Relaxed structures: In0.5625Ga0.4375As/In0.9375Al0.0625As0.5P0.5 on InP(001)

Each layer is strained to the substrate's lattice, and an alloy is one quasirandom cell.

A superlattice of the two layers (Al2As36Ga11In35P12), relaxed in r2SCAN:
96
Lattice="8.3226 0 0 0 8.3226 0 0 0 35.8166" pbc="T T T"
Ga 4.208 4.206 0.738
In 8.284 4.233 0.752
In 8.284 8.24 0.8
In 4.194 8.289 0.774
As 2.181 4.273 2.149
As 6.149 4.173 2.271
As 2.085 8.208 2.319
As 6.232 0 2.426
In 2.094 2.137 3.685
Ga 6.224 2.14 3.708
Ga 2.108 6.18 3.688
Ga 6.217 6.194 3.706
As 0.001 6.139 5.04
As 8.218 2.185 5.147
As 4.16 6.152 5.082
As 4.262 2.178 5.173
Ga 4.194 4.198 6.572
Ga 8.287 4.199 6.559
In 4.194 8.294 6.591
In 8.282 8.289 6.584
As 2.08 4.167 7.882
As 6.241 4.266 7.995
As 2.086 0.01 8.098
As 6.227 8.221 8.211
In 6.225 2.145 9.575
In 2.106 2.156 9.572
In 2.103 6.182 9.566
Ga 6.229 6.179 9.565
As 8.219 6.209 10.988
As 0.005 2.096 11.105
As 4.273 6.124 11.076
As 4.166 2.203 11.196
Ga 4.206 4.202 12.63
In 8.294 4.19 12.634
In 4.203 8.29 12.587
In 8.277 8.279 12.592
As 2.183 4.263 14.048
As 2.08 8.218 14.107
As 6.238 0.006 14.235
As 6.154 4.16 14.158
In 2.102 2.093 15.549
Ga 2.098 6.226 15.522
Ga 6.228 6.221 15.546
Ga 6.218 2.106 15.574
As 0.007 6.207 16.877
As 4.157 6.232 16.903
As 4.263 2.087 17.044
As 8.22 2.107 16.996
In 4.205 8.268 18.533
In 8.277 8.279 18.494
In 4.166 4.213 18.568
In 8.317 4.199 18.569
P 2.083 4.175 20.022
As 2.072 8.315 20.024
As 6.239 4.288 20.172
As 6.25 8.184 20.165
In 2.113 2.129 21.527
In 6.207 2.073 21.581
In 2.075 6.199 21.564
Al 6.242 6.236 21.668
P 4.236 6.227 22.983
P 8.243 6.223 22.99
As 0.017 2.093 23.082
P 4.141 2.094 23.06
In 4.17 4.179 24.531
In 0.031 8.251 24.538
In 4.13 8.303 24.484
In 8.308 4.226 24.585
P 2.093 4.185 26.027
P 6.224 4.18 26.047
P 2.097 8.293 26.024
As 6.225 8.308 26.052
In 2.078 2.077 27.488
In 6.244 2.131 27.546
In 2.121 6.241 27.537
In 6.198 6.196 27.592
As 0.01 2.088 29.114
As 4.149 2.094 29.097
As 0.015 6.234 29.094
P 4.142 6.221 29.074
In 4.127 4.218 30.635
In 4.177 8.259 30.58
In 0.035 4.173 30.695
In 8.299 8.31 30.681
P 2.103 4.177 32.167
As 6.221 4.268 32.218
As 2.12 8.317 32.176
As 6.193 8.21 32.254
In 2.168 2.136 33.673
In 6.166 2.095 33.685
In 2.106 6.198 33.708
Al 6.216 6.22 33.712
P 8.209 6.248 35.023
As 0.009 2.065 35.136
P 4.276 6.148 35.131
P 4.165 2.184 35.262
